Relaxed structures: I-42m Zr3GeO8(001) on C2/c BiVO4(010)

1 cell of Zr3GeO8(001) on 1 of BiVO4(010), with [100] along [001]; the film is strained by +2.2% and +2.0% in the plane and −1.1% along its normal. The learned potential PET-MAD placed the film on the substrate, for up to three pairs of terminations. DFT then relaxed up to 6 Å on each side of the interface, with the rest of the substrate held and the rest of the film rigid, and the same atoms of each slab alone.

The interface (8 Bi, 4 Ge, 64 O, 8 V and 12 Zr atoms), relaxed in r2SCAN+rVV10:
96
Lattice="5.1104 0 0 0.0016 5.1177 0 0 0 56" pbc="T T F"
O 2.406 1.825 6.598
O 0.123 3.327 6.628
V 1.275 2.559 7.554
Bi 3.843 5.098 7.585
O 0.452 1.229 8.44
O 2.111 3.873 8.451
O 3.075 1.259 9.396
O 4.592 3.86 9.397
Bi 1.28 0.001 10.3
V 3.83 2.558 10.296
O 5.068 1.871 11.236
O 2.597 3.245 11.241
O 2.556 0.724 12.328
O 0.001 4.394 12.328
V 3.833 0 13.244
Bi 1.278 2.559 13.249
O 4.546 1.271 14.166
O 3.121 3.847 14.166
O 1.991 1.271 15.233
O 0.566 3.847 15.233
V 1.278 0 16.155
Bi 3.834 2.559 16.15
O 0.001 0.724 17.071
O 2.556 4.394 17.071
O 2.555 1.835 18.11
O 0.001 3.282 18.11
Bi 3.833 0 19.031
V 1.278 2.559 19.026
O 0.565 1.288 19.948
O 1.992 3.83 19.948
O 3.12 1.288 21.016
O 4.547 3.829 21.016
Bi 1.278 0 21.932
V 3.834 2.559 21.937
O 0 1.835 22.853
O 2.557 3.282 22.853
O 2.532 0.739 23.868
O 0.023 4.381 23.868
V 3.832 0.003 24.765
Bi 1.277 2.561 24.781
O 4.516 1.265 25.683
O 3.149 3.862 25.685
O 1.917 1.208 26.864
O 0.64 3.918 26.863
Bi 3.834 2.565 27.755
V 1.278 0.004 27.86
O 5.006 0.784 28.69
O 2.663 4.346 28.691
O 2.518 1.633 29.522
O 0.047 3.5 29.52
Zr 3.835 0.008 30.397
Ge 1.281 2.565 30.395
O 0.264 1.4 31.298
O 2.298 3.731 31.299
O 2.866 1.021 32.055
O 4.805 4.112 32.055
Zr 1.28 0.011 32.946
Zr 3.83 2.572 33.005
O 0.278 1.563 33.903
O 2.258 3.558 33.902
O 2.746 1.091 34.635
O 4.892 4.024 34.636
Ge 3.82 0.001 35.554
Zr 1.266 2.56 35.553
O 4.917 1.068 36.484
O 2.72 4.057 36.484
O 2.26 1.573 37.202
O 0.267 3.552 37.201
Zr 3.821 2.558 38.14
Zr 1.267 5.117 38.136
O 4.81 0.997 39.074
O 2.832 4.12 39.074
O 2.331 1.462 39.793
O 0.2 3.657 39.793
Zr 3.82 0.001 40.721
Ge 1.266 2.56 40.721
O 0.164 1.498 41.651
O 2.362 3.626 41.651
O 2.821 0.994 42.369
O 4.816 4.131 42.37
Zr 3.821 2.558 43.304
Zr 1.267 5.117 43.307
O 0.276 1.562 44.242
O 2.256 3.555 44.242
O 2.733 1.102 44.979
O 4.912 4.017 44.979
Ge 3.821 0.001 45.877
Zr 1.268 2.56 45.906
O 4.919 1.085 46.771
O 2.728 4.035 46.774
O 2.288 1.547 47.609
O 0.252 3.576 47.61
Zr 1.27 0.001 48.464
Zr 3.826 2.559 48.473
O 5.019 1.195 49.398
O 2.627 3.92 49.399

The strained slab of I-42m Zr3GeO8(001) alone (4 Ge, 32 O and 12 Zr atoms), relaxed in r2SCAN+rVV10:
48
Lattice="5.1104 0 0 0.0016 5.1177 0 0 0 33.6" pbc="T T F"
O 2.716 1.22 6.871
O 0.342 3.581 6.89
Ge 1.525 2.401 7.535
Zr 4.063 4.979 7.796
O 0.456 1.26 8.468
O 2.643 3.484 8.482
O 3.055 0.868 9.464
O 4.99 4.036 9.451
Zr 1.358 0.064 10.293
Zr 3.841 2.585 10.321
O 0.31 1.561 11.205
O 2.27 3.551 11.202
O 2.743 1.1 11.989
O 4.882 4.001 12
Ge 3.82 0.001 12.892
Zr 1.266 2.56 12.892
O 4.917 1.068 13.822
O 2.72 4.057 13.822
O 2.26 1.573 14.54
O 0.267 3.553 14.54
Zr 3.821 2.558 15.478
Zr 1.267 5.117 15.475
O 4.811 0.997 16.412
O 2.832 4.12 16.412
O 2.331 1.462 17.132
O 0.2 3.657 17.131
Zr 3.821 0.001 18.06
Ge 1.266 2.56 18.06
O 0.165 1.498 18.99
O 2.362 3.627 18.99
O 2.821 0.994 19.708
O 4.816 4.132 19.708
Zr 3.821 2.558 20.642
Zr 1.267 5.117 20.646
O 0.276 1.562 21.58
O 2.256 3.556 21.58
O 2.733 1.102 22.317
O 4.912 4.017 22.318
Ge 3.821 0.001 23.215
Zr 1.268 2.56 23.245
O 4.919 1.085 24.11
O 2.728 4.035 24.113
O 2.288 1.547 24.948
O 0.252 3.576 24.949
Zr 1.27 0.001 25.802
Zr 3.826 2.559 25.811
O 5.02 1.196 26.737
O 2.627 3.92 26.737

The interface (8 Bi, 4 Ge, 64 O, 8 V and 12 Zr atoms), relaxed in r2SCAN+rVV10:
96
Lattice="5.1104 0 0 0.0016 5.1177 0 0 0 56" pbc="T T F"
O 2.017 1.145 6.598
O 0.517 3.979 6.603
V 1.276 0.001 7.54
Bi 3.841 2.563 7.574
O 5.075 0.831 8.446
O 2.606 4.291 8.427
O 2.585 1.801 9.386
O 5.09 3.321 9.379
V 1.279 2.558 10.281
Bi 3.837 5.117 10.283
O 0.594 1.327 11.227
O 1.96 3.794 11.221
O 3.12 1.288 12.329
O 4.547 3.829 12.329
Bi 1.278 0 13.246
V 3.834 2.559 13.251
O 0 1.835 14.167
O 2.557 3.282 14.167
O 2.556 0.724 15.206
O 0.001 4.394 15.206
V 3.833 0 16.122
Bi 1.278 2.559 16.127
O 4.546 1.271 17.044
O 3.121 3.847 17.044
O 1.991 1.271 18.111
O 0.566 3.847 18.111
V 1.278 0 19.033
Bi 3.834 2.559 19.028
O 0.001 0.724 19.949
O 2.556 4.394 19.949
O 2.555 1.835 20.988
O 0.001 3.282 20.988
Bi 3.833 0 21.909
V 1.278 2.559 21.904
O 0.565 1.288 22.826
O 1.992 3.83 22.826
O 3.095 1.285 23.843
O 4.577 3.864 23.864
V 3.833 2.56 24.758
Bi 1.27 5.108 24.759
O 5.089 1.835 25.658
O 2.586 3.268 25.686
O 2.703 0.72 26.84
O 5.069 4.409 26.811
Bi 1.276 2.532 27.753
V 3.865 5.082 27.794
O 2.967 3.823 28.651
O 4.74 1.133 28.795
O 2.226 1.44 29.564
O 0.273 3.623 29.556
Zr 3.763 2.611 30.403
Zr 1.114 0.073 30.554
O 4.619 1.009 31.414
O 2.683 4.098 31.351
O 5.11 3.629 32.138
O 2.103 1.403 32.177
Ge 1.053 2.531 33.072
Zr 3.617 5.099 33.051
O 5.065 1.466 33.991
O 2.156 3.614 33.964
O 2.616 0.968 34.713
O 4.618 4.101 34.7
Zr 3.617 2.534 35.634
Zr 1.063 5.093 35.638
O 0.072 1.538 36.572
O 2.052 3.532 36.572
O 2.55 1.074 37.291
O 4.683 3.997 37.292
Zr 1.062 2.536 38.219
Ge 3.618 5.095 38.22
O 4.713 1.044 39.15
O 2.516 4.033 39.15
O 2.056 1.549 39.868
O 0.063 3.529 39.867
Zr 3.617 2.534 40.806
Zr 1.063 5.093 40.802
O 4.606 0.973 41.74
O 2.628 4.097 41.74
O 2.127 1.438 42.459
O 5.106 3.633 42.459
Ge 1.062 2.536 43.387
Zr 3.618 5.095 43.387
O 5.071 1.474 44.317
O 2.158 3.603 44.317
O 2.626 0.957 45.076
O 4.608 4.114 45.077
Zr 3.623 2.531 45.978
Zr 1.067 5.087 45.997
O 0.087 1.553 46.851
O 2.047 3.508 46.85
O 2.513 1.074 47.797
O 4.73 3.984 47.796
Zr 1.067 2.531 48.494
Ge 3.623 5.088 48.736
O 4.802 1.154 49.412
O 2.441 3.905 49.41

The strained slab of I-42m Zr3GeO8(001) alone (4 Ge, 32 O and 12 Zr atoms), relaxed in r2SCAN+rVV10:
48
Lattice="5.1104 0 0 0.0016 5.1177 0 0 0 33.6" pbc="T T F"
O 2.254 1.342 6.88
O 4.992 3.718 6.88
Zr 3.623 2.53 7.8
Zr 1.068 5.088 7.799
O 4.636 0.986 8.655
O 2.609 4.073 8.655
O 2.158 1.437 9.498
O 5.088 3.623 9.498
Ge 1.067 2.53 10.388
Zr 3.623 5.09 10.363
O 5.08 1.439 11.285
O 2.165 3.62 11.285
O 2.627 0.963 12.033
O 4.615 4.099 12.031
Zr 3.617 2.535 12.954
Zr 1.062 5.093 12.958
O 0.071 1.538 13.892
O 2.052 3.532 13.892
O 2.55 1.074 14.611
O 4.683 3.997 14.611
Zr 1.062 2.537 15.539
Ge 3.618 5.095 15.539
O 4.713 1.044 16.469
O 2.516 4.033 16.469
O 2.056 1.549 17.187
O 0.063 3.529 17.187
Zr 3.617 2.534 18.125
Zr 1.063 5.094 18.122
O 4.606 0.973 19.059
O 2.627 4.097 19.059
O 2.127 1.438 19.779
O 5.106 3.633 19.778
Ge 1.062 2.537 20.707
Zr 3.618 5.096 20.707
O 5.071 1.475 21.637
O 2.158 3.603 21.637
O 2.625 0.957 22.395
O 4.608 4.115 22.396
Zr 3.623 2.531 23.297
Zr 1.066 5.088 23.317
O 0.087 1.553 24.17
O 2.047 3.508 24.17
O 2.513 1.074 25.116
O 4.73 3.985 25.116
Zr 1.067 2.531 25.814
Ge 3.623 5.089 26.056
O 4.802 1.154 26.732
O 2.441 3.906 26.73
